Relaxed structures: Pnma Sr2Ge(100) on F-43m ZnS(110)

2 cells of Sr2Ge(100) on 5 of ZnS(110), with [010] along [001]; the film is strained by +4.5% and −0.8% in the plane and −1.0% along its normal. The learned potential PET-MAD placed the film on the substrate, for up to three pairs of terminations. DFT then relaxed up to 6 Å on each side of the interface, with the rest of the substrate held and the rest of the film rigid, and the same atoms of each slab alone.

The interface (24 Ge, 50 S, 48 Sr and 50 Zn atoms), relaxed in r2SCAN+rVV10:
172
Lattice="0 5.3705 0 -18.9875 0 0 0 0 56" pbc="T T F"
S -15.192 4.121 7.199
S -11.394 4.121 7.199
S -7.597 4.121 7.199
S -3.799 4.121 7.199
S -0.002 4.121 7.199
Zn -17.092 3.067 7.764
Zn -13.294 3.067 7.764
Zn -9.497 3.067 7.764
Zn -5.699 3.067 7.764
Zn -1.902 3.067 7.764
Zn -15.188 5.366 9.139
Zn -11.391 5.366 9.139
Zn -7.593 5.366 9.139
Zn -3.796 5.366 9.139
Zn 0.002 5.366 9.139
S -17.088 1.343 9.241
S -13.29 1.343 9.241
S -9.493 1.343 9.241
S -5.695 1.343 9.241
S -1.898 1.343 9.241
Zn -17.087 2.696 11.147
Zn -13.29 2.696 11.147
Zn -9.493 2.696 11.147
Zn -5.695 2.696 11.147
Zn -1.898 2.696 11.147
S -15.189 4.047 11.097
S -11.391 4.047 11.097
S -7.594 4.047 11.097
S -3.796 4.047 11.097
S 0.001 4.047 11.097
Zn -15.19 0 13.017
Zn -11.393 0 13.017
Zn -7.595 0 13.017
Zn -3.797 0 13.017
Zn 0 0 13.017
S -17.089 1.343 13.017
S -13.291 1.343 13.017
S -9.494 1.343 13.017
S -5.696 1.343 13.017
S -1.899 1.343 13.017
Zn -17.089 2.685 14.916
Zn -13.291 2.685 14.916
Zn -9.494 2.685 14.916
Zn -5.696 2.685 14.916
Zn -1.899 2.685 14.916
S -15.19 4.028 14.916
S -11.393 4.028 14.916
S -7.595 4.028 14.916
S -3.797 4.028 14.916
S 0 4.028 14.916
Zn -15.19 0 16.815
Zn -11.393 0 16.815
Zn -7.595 0 16.815
Zn -3.797 0 16.815
Zn 0 0 16.815
S -17.089 1.343 16.815
S -13.291 1.343 16.815
S -9.494 1.343 16.815
S -5.696 1.343 16.815
S -1.899 1.343 16.815
Zn -17.089 2.685 18.714
Zn -13.291 2.685 18.714
Zn -9.494 2.685 18.714
Zn -5.696 2.685 18.714
Zn -1.899 2.685 18.714
S -15.19 4.028 18.714
S -11.393 4.028 18.714
S -7.595 4.028 18.714
S -3.797 4.028 18.714
S 0 4.028 18.714
Zn -0.06 0.12 20.44
S -9.455 1.215 20.516
S -17.077 1.335 20.54
Zn -15.11 0.032 20.605
S -5.708 1.311 20.625
S -13.259 1.371 20.611
S -1.972 1.367 20.626
Zn -11.388 5.311 20.682
Zn -3.869 5.288 20.714
Zn -7.559 5.225 20.774
Zn -16.938 2.946 22.166
Zn -9.469 2.546 22.338
S -0.051 4.089 22.326
Zn -13.257 2.722 22.513
Zn -2.097 2.723 22.501
S -11.355 3.969 22.544
Zn -5.703 2.554 22.596
S -15.146 4.222 22.593
S -7.6 3.913 22.706
S -3.85 4.092 22.728
Zn -18.941 0.734 23.325
S -17.217 1.863 24.136
S -9.615 1.339 24.358
S -13.676 1.409 24.404
S -5.484 1.218 24.509
S -1.735 1.436 24.494
Zn -15.72 0.157 24.664
Sr -9.881 4.019 25.09
Zn -3.422 5.282 25.085
Sr -0.124 3.77 25.377
Zn -7.637 1.087 25.454
Zn -12.844 5.307 25.802
Sr -5.825 3.679 26.119
Sr -15.196 2.884 26.354
Ge -16.856 0.08 27.06
Ge -2.892 4.009 27.275
Ge -12.215 3.889 27.52
Sr -1.148 1.137 27.742
Ge -7.509 0.926 27.79
Sr -10.561 1.183 27.908
Sr -14.345 0.554 29.091
Sr -4.774 0.979 29.058
Sr -8.191 3.697 29.4
Sr -17.755 3.684 29.465
Sr -2.59 3.74 30.408
Sr -12.014 3.66 30.61
Ge -10.361 1.01 31.221
Ge -0.867 1.01 31.221
Ge -15.106 3.695 31.273
Ge -5.612 3.695 31.273
Sr -16.782 1.005 32.021
Sr -7.288 1.005 32.021
Sr -12.948 1.016 33.121
Sr -3.454 1.016 33.121
Sr -9.585 3.688 33.394
Sr -0.091 3.688 33.394
Sr -15.246 3.7 34.489
Sr -5.752 3.7 34.489
Ge -16.915 1.008 35.233
Ge -7.421 1.008 35.233
Ge -12.169 3.697 35.293
Ge -2.675 3.697 35.293
Sr -10.497 1.016 36.037
Sr -1.004 1.016 36.037
Sr -14.33 1.004 37.133
Sr -4.836 1.004 37.133
Sr -17.696 3.7 37.406
Sr -8.202 3.7 37.406
Sr -12.031 3.69 38.507
Sr -2.538 3.69 38.507
Ge -10.361 1.01 39.253
Ge -0.867 1.01 39.253
Ge -15.106 3.695 39.304
Ge -5.612 3.695 39.304
Sr -16.782 1.005 40.052
Sr -7.288 1.005 40.052
Sr -12.948 1.016 41.152
Sr -3.454 1.016 41.152
Sr -9.585 3.688 41.426
Sr -0.091 3.688 41.426
Sr -15.246 3.7 42.52
Sr -5.752 3.7 42.52
Ge -16.915 1.008 43.265
Ge -7.421 1.008 43.265
Ge -12.169 3.697 43.324
Ge -2.675 3.697 43.324
Sr -10.505 1.008 43.995
Sr -1.011 1.008 43.995
Sr -14.333 1.012 45.18
Sr -4.839 1.012 45.18
Sr -17.691 3.694 45.494
Sr -8.197 3.694 45.494
Sr -11.888 3.697 46.515
Sr -2.394 3.697 46.515
Ge -10.455 1.012 47.13
Ge -0.961 1.012 47.13
Ge -15.037 3.701 47.603
Ge -5.543 3.701 47.603
Sr -17.13 1.012 48.257
Sr -7.636 1.012 48.257
Sr -13.163 1.007 48.847
Sr -3.67 1.007 48.847

The strained slab of Pnma Sr2Ge(100) alone (24 Ge and 48 Sr atoms), relaxed in r2SCAN+rVV10:
72
Lattice="0 5.3705 0 -18.9875 0 0 0 0 38.4" pbc="T T F"
Sr -18.819 3.68 7.615
Sr -9.326 3.677 7.615
Sr -14.873 3.677 8.167
Sr -5.379 3.672 8.166
Ge -16.978 0.993 8.879
Ge -7.485 0.99 8.879
Ge -12.041 3.676 9.335
Ge -2.548 3.679 9.335
Sr -10.626 0.991 9.93
Sr -1.132 0.993 9.93
Sr -14.344 0.992 10.933
Sr -4.85 0.986 10.933
Sr -17.688 3.674 11.285
Sr -8.194 3.671 11.284
Sr -12.037 3.677 12.457
Sr -2.544 3.677 12.457
Ge -10.36 0.991 13.152
Ge -0.866 0.991 13.152
Ge -15.105 3.676 13.203
Ge -5.611 3.676 13.203
Sr -16.78 0.986 13.952
Sr -7.287 0.986 13.952
Sr -12.947 0.997 15.051
Sr -3.453 0.997 15.051
Sr -9.584 3.668 15.325
Sr -0.09 3.668 15.325
Sr -15.245 3.681 16.42
Sr -5.751 3.681 16.42
Ge -16.914 0.988 17.164
Ge -7.42 0.988 17.164
Ge -12.168 3.678 17.223
Ge -2.674 3.678 17.223
Sr -10.496 0.997 17.968
Sr -1.003 0.997 17.968
Sr -14.329 0.985 19.064
Sr -4.835 0.985 19.064
Sr -17.695 3.68 19.337
Sr -8.201 3.68 19.337
Sr -12.03 3.671 20.437
Sr -2.537 3.671 20.437
Ge -10.36 0.991 21.183
Ge -0.866 0.991 21.183
Ge -15.105 3.676 21.235
Ge -5.611 3.676 21.235
Sr -16.78 0.986 21.983
Sr -7.287 0.986 21.983
Sr -12.947 0.997 23.082
Sr -3.453 0.997 23.082
Sr -9.584 3.668 23.356
Sr -0.09 3.668 23.356
Sr -15.245 3.681 24.451
Sr -5.751 3.681 24.451
Ge -16.914 0.988 25.195
Ge -7.42 0.988 25.195
Ge -12.168 3.678 25.255
Ge -2.674 3.678 25.255
Sr -10.504 0.989 25.926
Sr -1.01 0.989 25.926
Sr -14.332 0.993 27.111
Sr -4.838 0.993 27.111
Sr -17.69 3.675 27.424
Sr -8.196 3.675 27.424
Sr -11.887 3.678 28.445
Sr -2.393 3.678 28.445
Ge -10.454 0.993 29.061
Ge -0.96 0.993 29.061
Ge -15.036 3.682 29.533
Ge -5.542 3.682 29.533
Sr -17.129 0.993 30.188
Sr -7.635 0.993 30.188
Sr -13.162 0.988 30.777
Sr -3.668 0.988 30.777
